Relaxed point defects in CaO3 (Aea2)

Each is one defect in a periodic cell, named by the atoms that it adds and removes. Nearby atoms may have rearranged, and its site needn't be the most stable one. Unless it was free, the lattice is the bulk crystal's, which may come from another functional.

Ag in place of one Ca atom (AgCa15O48, charge -3), relaxed in r2SCAN:
64
Lattice="5.6564 6.08 -5.6068 5.6564 -6.08 -5.6068 -5.6564 6.08 -5.6068" pbc="T T T"
Ca 2.988 6.078 -14.102
O 5.616 6.064 -14.078
Ca 5.779 3.116 -13.871
O 4.896 5.144 -13.18
O 5.681 3.02 -11.375
O 2.854 6.146 -11.427
Ca 5.681 -0.028 -11.186
Ca 2.682 3.146 -11.17
O 0.043 9.142 -11.186
O 0.558 4.215 -10.707
O 2.216 0.906 -10.632
O 7.737 0.943 -10.568
O 4.84 2.146 -10.575
O 2.022 6.992 -10.586
O 6.419 3.865 -10.454
O 3.577 5.247 -10.532
O 0.859 10.056 -10.396
O -0.687 8.331 -10.206
O 2.416 2.922 -8.895
O 5.755 -0.005 -8.716
O -0.006 6.074 -8.574
O 2.783 9.153 -8.564
Ca 0.139 3.076 -8.474
Ca 2.918 0.356 -8.37
Ca 2.76 6.025 -8.43
Ca 5.476 2.908 -8.324
Ca -2.833 6.092 -8.34
O 4.981 -0.912 -7.887
O 6.624 0.814 -7.872
O 4.881 5.181 -7.87
O 7.726 -2.101 -7.771
O -2.016 2.193 -7.757
O 2.164 3.887 -7.774
O 2.213 -2.01 -7.663
O 7.675 3.889 -7.743
O -0.745 5.157 -7.712
O 0.722 6.977 -7.687
O 3.547 8.21 -7.745
O -2.064 8.282 -7.676
O 0.688 0.9 -7.612
O 4.119 1.682 -7.119
O 5.544 -2.894 -5.873
Ca 5.425 0.318 -5.847
O -0.039 3.026 -5.811
O 2.649 6.01 -5.847
O -2.631 6.087 -5.812
O 2.525 -0.105 -5.681
Ca 2.971 2.957 -5.728
Ca 2.894 -3.01 -5.582
Ca -2.836 3.072 -5.62
Ca 0.028 -0.02 -5.509
O 0.789 3.86 -4.963
O 3.491 5.169 -5.024
O 4.952 -3.843 -4.926
O 3.506 -0.841 -4.898
O -0.796 2.14 -4.924
O -2.006 5.161 -4.869
O 2.034 0.97 -4.822
O 2.845 -3.019 -3.006
O 0.051 -0.01 -3.049
O 2.855 3.065 -2.986
Ca 0.014 3.02 -2.832
O 0.751 0.9 -2.141
Ag 0.013 0.002 -0.016

Ag in place of one Ca atom (AgCa15O48, charge -2, atomic moments summing to 0.9 μB), relaxed in r2SCAN:
64
Lattice="5.6564 6.08 -5.6068 5.6564 -6.08 -5.6068 -5.6564 6.08 -5.6068" pbc="T T T"
Ca 2.98 6.071 -14.061
O 5.613 6.056 -14.048
Ca 5.785 3.108 -13.844
O 4.897 5.137 -13.149
O 5.633 2.998 -11.365
O 2.841 6.155 -11.433
Ca 2.732 3.152 -11.181
O 0.089 9.189 -11.224
Ag 0.045 0.035 -11.047
O 2.082 0.866 -10.69
O 0.539 4.125 -10.725
O 7.766 0.885 -10.569
O 4.833 2.094 -10.554
O 2.005 6.998 -10.593
O 6.384 3.843 -10.458
O 3.57 5.26 -10.54
O 0.84 10.181 -10.488
O -0.628 8.408 -10.231
O 2.435 2.918 -8.906
O 5.732 -0.007 -8.711
O -0.004 6.071 -8.575
O 2.747 9.173 -8.581
Ca 0.139 3.074 -8.474
Ca 2.771 6.022 -8.447
Ca -2.85 6.085 -8.362
Ca 2.928 0.363 -8.329
Ca 5.472 2.91 -8.321
O 4.968 -0.922 -7.88
O 6.606 0.808 -7.872
O 7.728 -2.115 -7.767
O -2.001 2.186 -7.761
O 2.171 3.872 -7.783
O 7.689 3.875 -7.761
O 4.884 5.181 -7.834
O 3.51 8.224 -7.776
O 2.193 -1.996 -7.665
O -0.756 5.161 -7.718
O 0.735 6.959 -7.682
O -2.053 8.274 -7.699
O 0.688 0.903 -7.601
O 4.12 1.691 -7.087
O 5.449 -2.911 -5.89
O 2.753 6.02 -5.858
Ca 5.415 0.302 -5.835
O -0.009 3.049 -5.81
O -2.689 6.102 -5.821
O 2.515 -0.114 -5.682
Ca 2.981 2.979 -5.724
Ca 2.863 -3.022 -5.586
Ca -2.827 3.066 -5.637
Ca 0.023 6.033 -5.581
Ca 0.036 -0.007 -5.485
O 3.669 5.246 -5.073
O 4.954 -3.944 -4.979
O 3.494 -0.859 -4.904
O -0.782 2.169 -4.935
O 0.813 3.882 -4.949
O -2.057 5.204 -4.875
O 2.059 0.982 -4.832
O 2.862 -3.032 -3.018
O 0.059 -0.007 -3.003
O 2.856 3.062 -2.994
Ca 0.009 3.007 -2.831
O 0.749 0.897 -2.085

Ag in place of one Ca atom (AgCa15O48, atomic moments summing to 0.9 μB), loosely relaxed in r2SCAN:
64
Lattice="5.6564 6.08 -5.6068 5.6564 -6.08 -5.6068 -5.6564 6.08 -5.6068" pbc="T T T"
O 5.649 6.085 -14.114
Ca 5.64 3.064 -14.009
Ca 2.838 6.092 -14.009
O 3.6 8.214 -13.321
O 4.882 5.184 -13.249
O 5.629 3.032 -11.392
O 2.775 6.081 -11.387
Ca 5.645 0.006 -11.207
Ca 2.819 3.044 -11.229
Ca 8.482 3.039 -11.227
Ca -0.004 6.086 -11.198
Ca 2.811 9.134 -11.226
Ag -0.005 0.009 -11.074
Ca 5.644 6.085 -11.148
O 2.041 0.837 -10.632
O 0.712 10.085 -10.587
O 7.716 0.917 -10.506
O 4.881 2.145 -10.513
O 0.728 3.902 -10.533
O 6.403 3.92 -10.534
O 3.539 5.189 -10.525
O 2.065 7.001 -10.508
O 5.651 0.005 -8.583
O 2.809 3.026 -8.608
O -0.009 6.085 -8.594
O 5.647 6.083 -8.62
O 2.773 9.149 -8.604
Ca 5.657 -3.044 -8.405
Ca 2.796 0.003 -8.407
Ca 0.004 3.026 -8.402
Ca 5.64 3.058 -8.403
Ca 2.843 6.099 -8.391
O 4.895 5.184 -7.76
O 3.553 8.266 -7.754
O 2.04 -2.121 -7.713
O 7.735 -2.125 -7.735
O 4.892 -0.887 -7.715
O 6.402 0.902 -7.715
O 3.564 2.138 -7.736
O 2.072 3.938 -7.745
O -0.751 5.18 -7.727
O 0.731 6.991 -7.726
O -2.089 8.234 -7.745
O 0.753 0.908 -7.639
O 5.583 -3.011 -5.805
O 2.861 0.009 -5.782
O 5.716 3.019 -5.805
O 0.011 3.058 -5.786
O 2.685 6.047 -5.801
O -2.703 6.126 -5.8
Ca 2.812 3.046 -5.627
O 4.923 -3.993 -4.981
O 3.595 5.254 -5.026
O 3.577 -0.906 -4.903
O 2.1 0.9 -4.918
O -0.765 2.173 -4.927
O 4.908 2.189 -4.928
O 0.755 3.949 -4.906
O -2.076 5.175 -4.899
O 2.864 -3.057 -2.997
O 2.832 3.066 -3.001
Ca 2.792 -0.006 -2.779
O 0.742 0.909 -2.162
O 2.089 -2.171 -2.146

Mn in place of one O atom (Ca16MnO47, charge +1, atomic moments summing to 1.9 μB), loosely relaxed in r2SCAN:
64
Lattice="5.6564 6.08 -5.6068 5.6564 -6.08 -5.6068 -5.6564 6.08 -5.6068" pbc="T T T"
O 6.521 4.973 -15.098
Ca 5.719 3.078 -13.936
O 4.672 5.193 -13.19
O 3.476 8.205 -13.128
O 5.733 3.02 -11.413
O 2.722 6.071 -11.378
Ca 2.875 3.093 -11.291
Ca 2.639 9.188 -11.161
Ca 5.655 6.079 -11.148
O 2.095 0.984 -10.69
O 7.734 0.856 -10.604
O 4.927 2.151 -10.574
O 0.585 3.77 -10.576
O -0.524 8.516 -10.587
O 6.487 3.904 -10.546
O 3.519 5.218 -10.516
O 2.018 6.993 -10.509
O -0.776 1.117 -9.632
O 2.765 3.002 -8.668
Mn -0.003 0.035 -8.602
O 5.66 -0.047 -8.608
O 0.01 6.093 -8.634
Ca 2.939 -0.058 -8.498
Ca 8.349 0.012 -8.482
O 2.793 9.153 -8.478
Ca 5.684 3.043 -8.428
Ca -2.777 6.125 -8.419
Ca 2.757 6.07 -8.427
Ca -0.062 3.026 -8.299
O 4.86 5.182 -7.931
O 7.709 -2.173 -7.801
O 6.344 0.906 -7.758
O 3.584 2.139 -7.849
O 2.054 3.897 -7.775
O -0.732 5.192 -7.773
O -2.033 8.265 -7.782
O 4.947 -0.936 -7.715
O 0.725 6.99 -7.749
O 3.573 8.169 -7.742
O 0.968 0.937 -7.563
O 2.201 -2.15 -7.473
O 5.876 3.199 -5.974
O 5.465 -2.967 -5.861
Ca 5.688 5.812 -5.856
O -2.97 6.013 -5.875
O 2.915 0.024 -5.763
O -0.097 3.065 -5.809
O 2.922 6.102 -5.844
Ca 2.872 2.963 -5.689
Ca 0.003 6.069 -5.654
Ca 5.602 0.154 -5.614
Ca 2.978 -3.12 -5.512
O 0.75 3.89 -4.98
O 3.51 5.076 -5.02
O -2.088 5.213 -5.02
O 3.639 -0.888 -4.898
O 2.126 0.888 -4.896
O -0.844 2.178 -4.949
O -0.022 0.033 -3.108
O 2.853 3.053 -3.046
O 2.892 -3.085 -2.915
Ca -0.014 2.997 -2.833
O 2.132 -2.086 -2.189
O 0.744 0.859 -2.196

Mn in place of one O atom (Ca16MnO47, charge -1, atomic moments summing to 1.9 μB), loosely relaxed in r2SCAN:
64
Lattice="5.6564 6.08 -5.6068 5.6564 -6.08 -5.6068 -5.6564 6.08 -5.6068" pbc="T T T"
Ca 5.659 6.002 -16.725
O 4.773 5.095 -14.616
Ca 5.839 3.08 -14.04
O 2.135 4.03 -13.298
O 4.566 7.068 -12.771
Ca 2.956 8.976 -11.484
O 5.569 3.133 -11.31
O 2.567 6.004 -11.309
Ca 2.765 2.982 -11.168
Ca 0.005 6.11 -11.148
Ca 5.629 6.049 -10.814
O 2.303 0.665 -10.73
O 7.572 1.088 -10.619
O 0.999 9.932 -10.626
O 4.846 2.15 -10.519
O 0.689 3.889 -10.504
O 3.441 5.19 -10.471
O 2.023 7.066 -10.467
O -0.716 8.31 -10.488
O 6.391 3.874 -10.349
O 0.994 1.111 -8.871
Ca 8.365 0.143 -8.566
O 2.965 3.066 -8.569
O 0.022 6.094 -8.621
Ca 2.944 -0.222 -8.504
O 5.693 0.003 -8.543
Ca -0.172 3.075 -8.468
O 5.598 6.125 -8.476
Ca -2.79 6.014 -8.363
Ca 2.792 6.188 -8.351
Ca 5.7 -3.041 -8.327
Ca 5.599 3.034 -8.335
O -2.571 2.799 -8.197
Mn 0.004 0.061 -8.053
O 2.547 -2.685 -8.001
O 2.07 3.886 -7.764
O 4.985 -0.92 -7.67
O 6.379 0.941 -7.668
O 3.53 2.039 -7.692
O -0.696 5.185 -7.748
O 0.7 7.029 -7.749
O -2.053 8.28 -7.747
O 4.853 5.212 -7.632
O 0.991 -0.947 -7.135
O -2.463 5.947 -5.924
O 2.409 6.156 -5.946
O 5.715 -3.151 -5.797
O 5.631 3.147 -5.783
Ca 2.775 -2.95 -5.729
O 3.068 0.05 -5.712
O 0.08 2.941 -5.707
Ca 2.828 3.047 -5.594
Ca -0.021 6.089 -5.633
O 3.308 5.341 -5.18
O 4.769 -3.953 -5.029
O -1.924 4.94 -5.014
O 2.166 0.85 -4.889
O 0.78 3.936 -4.91
O 3.669 -0.955 -4.842
O -0.721 2.176 -4.748
O 2.721 3.017 -2.962
O 2.091 -2.221 -2.235
O -2.12 2.287 -2.204
O 0.785 0.858 -2.014

Mn in place of one O atom (Ca16MnO47, charge -3, atomic moments summing to 1.9 μB), loosely relaxed in r2SCAN:
64
Lattice="5.6564 6.08 -5.6068 5.6564 -6.08 -5.6068 -5.6564 6.08 -5.6068" pbc="T T T"
O 6.486 5.114 -14.983
Ca 5.811 3.15 -14.077
O 4.68 4.985 -13.243
O 4.309 7.412 -12.969
Ca 2.859 8.895 -11.767
O 5.783 3.044 -11.429
O 2.568 5.976 -11.34
Ca 2.825 3.125 -11.248
O 2.237 0.927 -10.791
O -0.549 8.424 -10.653
O 7.719 0.835 -10.568
O 4.951 2.212 -10.556
O 6.39 4.067 -10.597
O 0.659 3.888 -10.491
O 3.485 5.238 -10.481
O 1.99 7.033 -10.522
O -0.71 1.097 -9.786
O 5.716 0.024 -8.664
O 2.763 2.984 -8.699
O 5.538 6.157 -8.676
Ca 2.835 -0.127 -8.619
O 0.032 6.113 -8.608
Ca 8.37 -0.037 -8.453
O 8.349 3.123 -8.498
O 2.828 -3.017 -8.377
Mn -0.163 0.205 -8.43
Ca -0.089 3.026 -8.433
Ca 5.787 3.102 -8.427
Ca 2.697 6.073 -8.402
Ca -2.781 6.22 -8.419
Ca 5.534 -3.054 -8.211
O 3.644 2.145 -7.91
O 4.783 5.189 -7.898
O 4.908 -0.833 -7.823
O 2.048 3.87 -7.778
O -0.721 5.189 -7.775
O -1.991 8.336 -7.775
O 7.652 -2.184 -7.738
O 6.387 0.934 -7.746
O 0.696 7.03 -7.691
O 1.119 0.959 -7.603
O 3.509 8.1 -7.606
O 2.241 -2.132 -7.387
O 6.001 3.166 -5.963
O -2.555 6.149 -5.969
O 5.31 -2.782 -5.833
Ca 5.794 5.664 -5.786
O 2.855 6.059 -5.845
O 2.807 0.117 -5.731
Ca 2.891 2.915 -5.734
O -0.045 3.048 -5.717
Ca 5.635 -0.041 -5.636
Ca -0.164 0.22 -5.598
Ca -0.041 6.072 -5.614
Ca 2.978 -3.033 -5.342
O -2.102 5.02 -5.143
O 3.492 5.038 -5.037
O 3.573 -0.745 -4.856
O 1.995 0.965 -4.854
O 0.808 3.935 -4.942
O -0.894 2.333 -4.762
O 2.782 3.044 -3.015
O 2 -1.823 -2.185
O 0.705 0.844 -2.144

Mn in place of one O atom (Ca16MnO47, charge -2, atomic moments summing to 2.8 μB), loosely relaxed in r2SCAN:
64
Lattice="5.6564 6.08 -5.6068 5.6564 -6.08 -5.6068 -5.6564 6.08 -5.6068" pbc="T T T"
O 4.85 5.069 -14.688
Ca 5.894 3.139 -14.001
O 2.102 3.969 -13.261
O 4.41 7.286 -12.891
O 6.564 5.044 -12.768
O 5.54 3.094 -11.305
O 2.584 5.926 -11.318
Ca 5.583 0.021 -11.223
Ca 0.045 6.153 -11.153
Ca 0.024 11.922 -11.151
Ca 2.698 2.915 -11.105
Ca 5.583 6.011 -10.89
O 2.224 0.619 -10.616
O 7.567 1.022 -10.606
O 1.112 9.807 -10.641
O 4.811 2.126 -10.492
O 0.643 3.907 -10.513
O 2.103 7.06 -10.53
O -0.725 8.319 -10.486
O 6.361 3.848 -10.364
O 3.427 5.117 -10.446
Ca 8.424 -0.015 -8.614
O 1.123 1.294 -8.559
O 3.036 3.107 -8.556
O 0.028 6.107 -8.611
O 5.787 0.02 -8.541
O -2.661 3.108 -8.534
Ca 2.85 -0.25 -8.392
Ca -0.174 3.094 -8.448
Ca -2.795 6.061 -8.399
Ca 2.809 6.198 -8.357
Ca 5.646 -3.042 -8.312
Ca 5.619 3.024 -8.349
Mn -0.03 0.144 -8.05
O 2.62 -2.716 -7.85
O 2.119 3.925 -7.774
O 0.711 7.045 -7.754
O 5.016 -0.856 -7.677
O 6.492 0.949 -7.663
O 3.592 2.074 -7.676
O -0.713 5.229 -7.725
O 4.866 5.21 -7.693
O -2.042 8.266 -7.717
O 3.585 8.297 -7.716
Ca -2.62 2.833 -6.094
O 2.369 6.101 -5.963
O -2.571 5.917 -5.878
O 5.666 -3.15 -5.789
O 3.039 0.117 -5.761
O 5.666 3.131 -5.778
O 0.083 2.978 -5.693
Ca 2.83 -2.985 -5.564
Ca 2.785 3.015 -5.62
O 3.301 5.283 -5.243
O 4.865 -4.065 -4.982
O -1.968 4.903 -5.021
O 3.674 -0.869 -4.901
O 2.1 0.854 -4.924
O 0.76 3.967 -4.865
O -0.707 2.171 -4.765
O -0.079 0.089 -2.903
O 2.725 2.988 -2.935
O 2.002 -2.073 -2.239
O 0.78 0.869 -2.029

Mn in place of one O atom (Ca16MnO47, atomic moments summing to 2.8 μB), loosely relaxed in r2SCAN:
64
Lattice="5.6564 6.08 -5.6068 5.6564 -6.08 -5.6068 -5.6564 6.08 -5.6068" pbc="T T T"
Ca 2.926 6.107 -14.033
O 3.561 8.304 -13.193
O 4.821 5.019 -12.822
O 5.884 2.995 -11.348
Ca 3.103 3.172 -11.299
O 2.939 6.146 -11.261
Ca 0.109 5.985 -11.234
Ca 8.463 3.052 -11.078
O 2.168 1.101 -10.588
O 0.642 9.939 -10.638
O 3.649 -0.745 -10.516
O 7.831 0.868 -10.508
O 5.086 2.102 -10.518
O 1.026 3.948 -10.516
O 6.453 3.995 -10.455
O 2.088 6.997 -10.459
O 3.618 5.247 -10.329
O -0.58 0.644 -9.219
O 5.591 0.11 -8.622
O 0.08 6.003 -8.556
O 2.632 8.802 -8.645
O 1.516 -1.189 -8.545
Ca 3.146 0.44 -8.487
Ca 0.089 2.882 -8.518
Ca 0.08 9.02 -8.53
Ca 5.768 -3.023 -8.353
Ca 5.689 3.121 -8.357
Ca 2.732 5.936 -8.31
Ca -2.623 6.061 -8.333
Mn 0.302 -0.162 -8.067
O 3.39 2.711 -8.035
O 2.261 3.68 -7.855
O 7.839 -2.115 -7.785
O 4.926 -0.877 -7.777
O 6.434 0.913 -7.751
O -1.971 8.248 -7.767
O 3.49 -3.748 -7.674
O -0.579 5.026 -7.7
O 4.924 5.279 -7.716
O 0.729 6.956 -7.666
O 1.048 1.093 -7.22
O 5.812 -2.719 -5.923
O 5.624 2.922 -5.901
O -2.857 6.134 -5.781
O 2.893 6.073 -5.836
O 2.878 -0.061 -5.696
Ca 2.78 2.9 -5.731
O -0.048 3.163 -5.694
Ca -5.592 6.119 -5.664
Ca 0.127 6.01 -5.576
Ca -2.813 3.152 -5.502
Ca 0.023 0.115 -5.267
O 4.995 -3.684 -5.249
O 3.546 5.037 -5.077
O 4.884 2.023 -5.029
O 3.706 -0.943 -4.883
O -0.763 2.26 -4.806
O 0.856 3.929 -4.845
O 2.202 0.817 -4.745
O 2.99 3.103 -3.035
O 2.819 -3.016 -2.895
O -0.019 0.151 -2.935
O 2.083 -2.055 -2.075
O 0.894 0.918 -2.105
